Relaxed structures: R3m GeTe(11-20) on P42/mnm TiO2(110)

3 cells of GeTe(11-20) on 4 of TiO2(110), with [2-201] along [001]; the film is strained by +1.8% and −3.1% in the plane and −0.2% along its normal. The learned potential PET-MAD placed the film on the substrate, for up to three pairs of terminations. DFT then relaxed up to 6 Å on each side of the interface, with the rest of the substrate held and the rest of the film rigid, and the same atoms of each slab alone.

The strained slab of R3m GeTe(11-20) alone (33 Ge and 33 Te atoms), relaxed in r2SCAN+rVV10:
66
Lattice="5.9148 0 0 0 12.9754 0 0 0 34.56" pbc="T T F"
Te 0.134 4.277 6.845
Te 0.135 8.603 6.845
Te 0.135 12.928 6.844
Ge 3.396 4.27 7.117
Ge 3.397 8.595 7.12
Ge 3.397 12.92 7.119
Ge 0.279 2.218 8.717
Ge 0.28 6.543 8.717
Ge 0.278 10.869 8.717
Te 3.126 2.075 8.921
Te 3.125 6.398 8.921
Te 3.124 10.725 8.921
Te 0.177 4.294 11.029
Te 0.176 8.619 11.029
Te 0.175 12.944 11.029
Ge 3.376 0.156 11.163
Ge 3.379 4.481 11.163
Ge 3.377 8.806 11.163
Te 3.139 2.148 13.113
Ge 0.32 2.421 13.11
Te 3.139 6.473 13.113
Ge 0.32 6.746 13.11
Te 3.139 10.798 13.113
Ge 0.32 11.071 13.11
Ge 3.277 0.259 15.194
Te 0.182 4.31 15.197
Ge 3.277 4.584 15.194
Te 0.182 8.636 15.197
Ge 3.277 8.909 15.194
Te 0.182 12.961 15.197
Te 3.139 2.148 17.282
Ge 0.32 2.421 17.279
Te 3.139 6.473 17.282
Ge 0.32 6.746 17.279
Te 3.139 10.798 17.282
Ge 0.32 11.071 17.279
Ge 3.277 0.259 19.363
Te 0.182 4.31 19.366
Ge 3.277 4.584 19.363
Te 0.182 8.636 19.366
Ge 3.277 8.909 19.363
Te 0.182 12.961 19.366
Ge 0.32 2.421 21.448
Ge 0.32 6.746 21.448
Ge 0.32 11.071 21.448
Te 3.139 2.148 21.451
Te 3.139 6.473 21.451
Te 3.139 10.798 21.451
Ge 3.365 0.159 23.406
Ge 3.365 4.484 23.406
Ge 3.365 8.809 23.406
Te 0.178 4.305 23.506
Te 0.178 8.63 23.506
Te 0.178 12.955 23.506
Te 3.126 2.095 25.625
Te 3.126 6.42 25.625
Te 3.126 10.745 25.625
Ge 0.273 2.229 25.862
Ge 0.273 6.554 25.862
Ge 0.273 10.879 25.862
Ge 3.365 4.302 27.43
Ge 3.365 8.627 27.43
Ge 3.365 12.952 27.43
Te 0.141 4.289 27.737
Te 0.141 8.614 27.737
Te 0.141 12.939 27.737
